Relaxed surfaces of Pt3Se4 (R-3m)

Miller indices refer to the conventional cell with roughly a = 3.8 Å, c = 34.4 Å. A slab's termination, or an adsorbate's site, needn't be the most stable one. Unless it was free, the lattice is the bulk crystal's, which may come from another functional.

A (0001) slab (Pt3Se4), relaxed in r2SCAN+rVV10 with the first 3 atoms held:
7
Lattice="3.7409 0 0 -1.8704 3.2397 0 0 0 23.2136" pbc="T T F"
Se 1.87 1.08 9.693
Se 0 0 12.243
Pt 0 2.16 13.375
Se 0 0 7.106
Pt 0 2.16 8.405
Pt 1.87 1.08 14.979
Se 0 0 16.104
